Relaxed structures from a DFT study of the hcp Ru(0001) / 3 atomic planes of Ta-terminated rock-salt TaN(111) / CsCl-type NiAl(110) junction

They can include metastable forms and reference structures, such as a clean host or a free molecule. Learned potentials proposed many of the starting structures, and made any amorphous part.

One of the parted halves (55 Al, 16 N, 55 Ni and 32 Ta atoms), relaxed in r2SCAN with the first 44 atoms held:
158
Lattice="12.2714 0 0 -5.7982 10.6165 0 0 0 37" pbc="T T F"
Al 5.651 0.141 28.233
Ni 10.408 0.623 28.233
Al 2.893 1.106 28.233
Ni 7.649 1.589 28.233
Al 0.134 2.071 28.233
Ni 4.891 2.554 28.233
Al 9.648 3.036 28.233
Ni 2.133 3.519 28.233
Al 6.889 4.001 28.233
Ni -0.626 4.484 28.233
Al 4.131 4.966 28.233
Ni 8.888 5.449 28.233
Al 1.373 5.932 28.233
Ni 6.129 6.414 28.233
Al -1.386 6.897 28.233
Ni 3.371 7.379 28.233
Al -4.144 7.862 28.233
Ni 0.613 8.344 28.233
Al 5.369 8.827 28.233
Ni -2.145 9.31 28.233
Al 2.611 9.792 28.233
Ni -4.904 10.275 28.233
Al 11.787 0.141 30.239
Ni 4.272 0.623 30.239
Al 9.028 1.106 30.239
Ni 1.514 1.589 30.239
Al 6.27 2.071 30.239
Ni -1.245 2.554 30.239
Al 3.512 3.036 30.239
Ni 8.268 3.519 30.239
Al 0.754 4.001 30.239
Ni 5.51 4.484 30.239
Al -2.005 4.966 30.239
Ni 2.752 5.449 30.239
Al 7.508 5.932 30.239
Ni -0.006 6.414 30.239
Al 4.75 6.897 30.239
Ni -2.765 7.379 30.239
Al 1.992 7.862 30.239
Ni 6.748 8.344 30.239
Al -0.766 8.827 30.239
Ni 3.99 9.31 30.239
Al -3.525 9.792 30.239
Ni 1.232 10.275 30.239
Ta 1.003 1.399 17.403
Ta 5.714 4.045 17.411
Ta -0.512 4.068 17.44
Ta 2.62 4.05 17.384
Ta -1.923 6.71 17.429
Ta 4.212 6.72 17.403
Ta 7.31 6.685 17.408
Ta -3.344 9.328 17.385
Ta 5.824 9.334 17.405
Ta 4.09 1.344 17.466
Ta 7.111 1.352 17.455
Ta 10.148 1.393 17.486
Ta 8.743 4.052 17.477
Ta 1.142 6.758 17.475
Ta -0.282 9.353 17.466
Ta 2.733 9.37 17.452
N 2.462 0.473 18.632
N 11.718 0.537 18.582
N 1.054 3.209 18.613
N 4.097 3.229 18.564
N 2.699 5.821 18.61
N 5.69 5.814 18.632
N 7.361 8.512 18.583
N 8.564 0.452 18.744
N 7.12 3.056 18.703
N 10.308 3.187 18.712
N -0.445 5.791 18.664
N 8.861 5.841 18.7
N -1.887 8.431 18.7
N 4.295 8.509 18.665
N 5.652 0.457 18.757
N 1.248 8.538 18.764
Ta 2.546 2.266 19.832
Ta 7.241 4.889 19.773
Ta 1.143 4.989 19.816
Ta 5.828 7.589 19.849
Ta -0.419 2.265 19.923
Ta 5.494 2.273 19.856
Ta 8.719 2.287 19.901
Ta 4.155 4.938 19.919
Ta -3.509 7.618 19.924
Ta -0.305 7.57 19.919
Ta 2.823 7.564 19.905
Ta -1.806 10.203 19.863
Ta -4.886 10.258 19.875
Ta 4.384 10.286 19.904
Ta -1.924 4.922 20.011
Ta 1.287 10.232 20.249
Ni 8.319 3.763 22.027
Ni 5.792 4.372 21.962
Ni -2.343 7.234 22.049
Ni 4.38 0.814 22.083
Ni 1.633 1.431 22.064
Ni 10.638 2.645 22.086
Ni 2.49 5.552 22.058
Ni -0.018 6.183 22.097
Al 7.576 6.192 22.127
Al 4.639 6.743 22.139
Ni 6.642 8.541 22.063
Ni 3.894 9.115 22.092
Al -3.408 9.644 22.145
Al 11.708 0.285 22.188
Al 3.594 3.192 22.155
Al 0.634 3.769 22.156
Al -0.712 8.997 22.236
Al 8.991 0.912 22.265
Al 6.547 2.016 22.283
Al 1.752 7.923 22.313
Al -1.983 4.951 22.611
Ni 1.219 10.283 22.714
Al 2.908 1.118 24.144
Al 4.134 4.967 24.127
Ni 6.133 6.437 24.145
Al -4.143 7.901 24.147
Ni -4.887 10.275 24.108
Al 0.137 2.04 24.163
Ni 4.897 2.607 24.162
Ni 2.128 3.512 24.151
Al 6.911 4.016 24.158
Al 1.358 5.927 24.203
Ni 3.387 7.333 24.181
Al 5.364 8.831 24.152
Ni -2.145 9.292 24.232
Al 5.524 0.227 24.34
Ni 10.404 0.655 24.252
Al 9.588 3.023 24.262
Ni -0.518 4.402 24.331
Ni 8.778 5.543 24.284
Al -1.34 6.909 24.266
Al 2.722 9.712 24.339
Ni 7.665 1.522 24.376
Ni 0.573 8.409 24.37
Al 11.813 0.144 26.205
Ni 1.536 1.57 26.204
Al 6.237 2.089 26.25
Ni -1.204 2.569 26.231
Al 3.506 3.049 26.195
Ni 8.232 3.511 26.226
Ni 5.491 4.476 26.192
Al -2.014 4.969 26.224
Ni 2.779 5.459 26.206
Al 7.461 5.943 26.24
Ni 0.019 6.42 26.235
Al 4.766 6.886 26.2
Ni -2.811 7.368 26.228
Al 2.022 7.847 26.249
Ni 6.737 8.361 26.209
Al -3.545 9.79 26.203
Ni 4.209 0.65 26.274
Al 9.063 1.1 26.279
Al 0.809 3.986 26.255
Al -0.809 8.834 26.277
Ni 4.056 9.283 26.263
Ni 1.227 10.275 26.268

One of the parted halves (16 N, 105 Ru and 32 Ta atoms), relaxed in r2SCAN with the first 42 atoms held:
153
Lattice="12.2714 0 0 -5.7982 10.6165 0 0 0 37" pbc="T T F"
Ru 5.573 0.502 6.5
Ru 2.959 1.008 6.5
Ru 0.346 1.513 6.5
Ru 10.003 2.019 6.5
Ru 7.39 2.524 6.5
Ru 4.776 3.03 6.5
Ru 2.163 3.536 6.5
Ru -0.451 4.041 6.5
Ru 9.207 4.547 6.5
Ru 6.594 5.052 6.5
Ru 3.98 5.558 6.5
Ru 1.367 6.063 6.5
Ru -1.247 6.569 6.5
Ru -3.86 7.074 6.5
Ru 5.798 7.58 6.5
Ru 3.184 8.085 6.5
Ru 0.571 8.591 6.5
Ru -2.043 9.097 6.5
Ru -4.656 9.602 6.5
Ru 5.001 10.108 6.5
Ru 2.388 10.613 6.5
Ru 12.266 0.003 8.643
Ru 9.653 0.509 8.643
Ru 7.039 1.014 8.643
Ru 4.426 1.52 8.643
Ru 1.812 2.026 8.643
Ru -0.801 2.531 8.643
Ru 8.857 3.037 8.643
Ru 6.243 3.542 8.643
Ru 3.63 4.048 8.643
Ru 1.016 4.553 8.643
Ru -1.598 5.059 8.643
Ru 8.06 5.564 8.643
Ru 5.447 6.07 8.643
Ru 2.833 6.575 8.643
Ru 0.22 7.081 8.643
Ru -2.394 7.587 8.643
Ru 7.264 8.092 8.643
Ru 4.651 8.598 8.643
Ru 2.037 9.103 8.643
Ru -0.576 9.609 8.643
Ru -3.19 10.114 8.643
Ru -0.448 4.04 10.733
Ru 8.184 0.002 10.792
Ru 5.577 0.502 10.801
Ru 2.966 0.991 10.784
Ru 0.348 1.489 10.764
Ru 9.978 2.016 10.759
Ru 7.374 2.53 10.788
Ru 4.776 3.023 10.797
Ru 2.179 3.515 10.76
Ru 9.191 4.555 10.763
Ru 6.589 5.059 10.798
Ru 3.994 5.553 10.797
Ru 1.393 6.075 10.763
Ru -1.225 6.593 10.759
Ru -3.853 7.084 10.797
Ru 5.803 7.58 10.821
Ru 3.199 8.09 10.799
Ru 0.589 8.603 10.785
Ru -2.031 9.1 10.794
Ru -4.655 9.59 10.798
Ru 4.996 10.103 10.798
Ru -0.841 2.509 12.798
Ru 1.047 4.528 12.805
Ru -1.586 5.097 12.797
Ru 9.634 0.531 12.925
Ru 7.027 1.033 12.941
Ru 4.417 1.492 12.943
Ru 1.801 1.975 12.88
Ru 8.821 3.07 12.878
Ru 3.621 4.009 12.931
Ru 8.076 5.596 12.935
Ru 2.863 6.553 12.939
Ru 0.274 7.093 12.885
Ru -2.355 7.597 12.926
Ru -0.546 9.608 12.941
Ru 6.446 10.606 12.935
Ru 6.221 3.546 12.954
Ru 5.463 6.072 12.968
Ru 7.269 8.096 12.968
Ru 4.655 8.594 12.971
Ru 2.055 9.116 12.957
Ru -3.18 10.092 12.955
Ru -0.448 4.026 14.752
Ru 0.201 1.536 15.037
Ru 9.981 2.139 14.993
Ru 2.049 3.43 15.013
Ru 9.333 4.669 15.03
Ru 1.428 5.913 15.029
Ru -1.108 6.515 15.001
Ru 8.211 0.069 15.109
Ru 2.915 0.93 15.111
Ru 7.356 2.595 15.116
Ru 4.685 2.981 15.143
Ru 6.687 5.12 15.139
Ru 4.027 5.505 15.137
Ru -3.805 7.116 15.13
Ru 3.207 8.002 15.124
Ru 0.667 8.57 15.113
Ru -1.965 9.038 15.121
Ru -4.719 9.625 15.133
Ru 4.954 10.124 15.139
Ru 5.583 0.493 15.192
Ru 5.809 7.585 15.265
Ta -0.376 4.075 17.199
Ta 10.256 1.269 17.327
Ta 1.202 1.445 17.303
Ta 8.744 3.862 17.29
Ta 5.736 4.008 17.302
Ta 2.75 4.134 17.304
Ta -1.986 6.747 17.32
Ta 1.094 6.812 17.311
Ta -3.294 9.389 17.322
Ta 2.786 9.352 17.327
Ta 7.137 1.332 17.364
Ta 4.15 1.415 17.374
Ta 4.281 6.735 17.408
Ta 7.307 6.679 17.42
Ta 5.92 9.335 17.42
Ta -0.293 9.394 17.374
N 11.875 0.556 18.548
N 1.095 3.222 18.529
N 10.401 3.168 18.484
N 8.839 5.704 18.542
N -0.401 5.782 18.521
N 8.659 0.472 18.644
N 4.197 3.186 18.644
N 5.758 5.759 18.633
N 2.657 5.881 18.561
N 4.305 8.5 18.64
N 7.464 8.483 18.632
N 2.586 0.49 18.662
N 5.62 0.515 18.692
N 7.182 3.126 18.652
N -1.821 8.494 18.651
N 1.271 8.53 18.656
Ta -0.433 2.282 19.792
Ta 2.605 2.327 19.804
Ta 8.814 2.279 19.78
Ta -1.909 4.915 19.789
Ta 1.162 4.959 19.793
Ta -0.303 7.558 19.805
Ta 4.446 10.247 19.842
Ta 5.685 2.302 19.899
Ta 7.317 4.931 19.856
Ta 4.223 4.969 19.862
Ta -3.364 7.554 19.852
Ta 2.784 7.591 19.874
Ta 5.862 7.586 19.853
Ta -4.797 10.239 19.869
Ta -1.737 10.243 19.896
Ta 1.349 10.238 19.908

One of the parted halves (55 Al and 55 Ni atoms), relaxed in r2SCAN with the first 44 atoms held:
110
Lattice="12.2714 0 0 -5.7982 10.6165 0 0 0 37" pbc="T T F"
Al 5.651 0.141 28.233
Ni 10.408 0.623 28.233
Al 2.893 1.106 28.233
Ni 7.649 1.589 28.233
Al 0.134 2.071 28.233
Ni 4.891 2.554 28.233
Al 9.648 3.036 28.233
Ni 2.133 3.519 28.233
Al 6.889 4.001 28.233
Ni -0.626 4.484 28.233
Al 4.131 4.966 28.233
Ni 8.888 5.449 28.233
Al 1.373 5.932 28.233
Ni 6.129 6.414 28.233
Al -1.386 6.897 28.233
Ni 3.371 7.379 28.233
Al -4.144 7.862 28.233
Ni 0.613 8.344 28.233
Al 5.369 8.827 28.233
Ni -2.145 9.31 28.233
Al 2.611 9.792 28.233
Ni -4.904 10.275 28.233
Al 11.787 0.141 30.239
Ni 4.272 0.623 30.239
Al 9.028 1.106 30.239
Ni 1.514 1.589 30.239
Al 6.27 2.071 30.239
Ni -1.245 2.554 30.239
Al 3.512 3.036 30.239
Ni 8.268 3.519 30.239
Al 0.754 4.001 30.239
Ni 5.51 4.484 30.239
Al -2.005 4.966 30.239
Ni 2.752 5.449 30.239
Al 7.508 5.932 30.239
Ni -0.006 6.414 30.239
Al 4.75 6.897 30.239
Ni -2.765 7.379 30.239
Al 1.992 7.862 30.239
Ni 6.748 8.344 30.239
Al -0.766 8.827 30.239
Ni 3.99 9.31 30.239
Al -3.525 9.792 30.239
Ni 1.232 10.275 30.239
Al 11.786 0.14 22.156
Al 9.028 1.105 22.157
Al 6.27 2.07 22.156
Al 3.512 3.036 22.156
Al 0.753 4 22.157
Al -2.005 4.966 22.156
Al 7.508 5.931 22.156
Al 4.75 6.896 22.156
Al 1.992 7.861 22.157
Al -0.766 8.826 22.156
Al -3.525 9.791 22.157
Ni 4.271 0.623 22.327
Ni 1.514 1.588 22.327
Ni -1.246 2.553 22.327
Ni 8.269 3.518 22.327
Ni 5.51 4.483 22.327
Ni 2.751 5.448 22.327
Ni -0.006 6.413 22.327
Ni -2.765 7.379 22.327
Ni 6.749 8.343 22.327
Ni 3.989 9.309 22.327
Ni 1.233 10.273 22.327
Al 5.651 0.14 24.215
Al 2.893 1.106 24.216
Al 0.134 2.071 24.215
Al 9.647 3.036 24.216
Al 6.889 4.001 24.216
Al 4.131 4.966 24.215
Al 1.373 5.931 24.216
Al -1.385 6.896 24.216
Al -4.144 7.862 24.216
Al 5.369 8.827 24.215
Al 2.611 9.792 24.216
Ni 10.407 0.623 24.253
Ni 7.649 1.588 24.252
Ni 4.891 2.553 24.252
Ni 2.133 3.519 24.252
Ni -0.626 4.484 24.252
Ni 8.888 5.449 24.252
Ni 6.129 6.414 24.252
Ni 3.371 7.379 24.252
Ni 0.613 8.344 24.252
Ni -2.145 9.309 24.252
Ni -4.904 10.274 24.252
Al 11.787 0.141 26.237
Ni 4.272 0.623 26.225
Al 9.028 1.106 26.237
Ni 1.514 1.588 26.225
Al 6.27 2.071 26.237
Ni -1.245 2.554 26.225
Al 3.512 3.036 26.237
Ni 8.268 3.519 26.225
Al 0.754 4.001 26.237
Ni 5.51 4.484 26.225
Al -2.005 4.966 26.237
Ni 2.752 5.449 26.225
Al 7.508 5.932 26.237
Ni -0.006 6.414 26.225
Al 4.75 6.897 26.237
Ni -2.765 7.379 26.225
Al 1.992 7.862 26.237
Ni 6.748 8.345 26.225
Al -0.766 8.827 26.237
Ni 3.99 9.309 26.225
Al -3.525 9.792 26.237
Ni 1.232 10.275 26.225
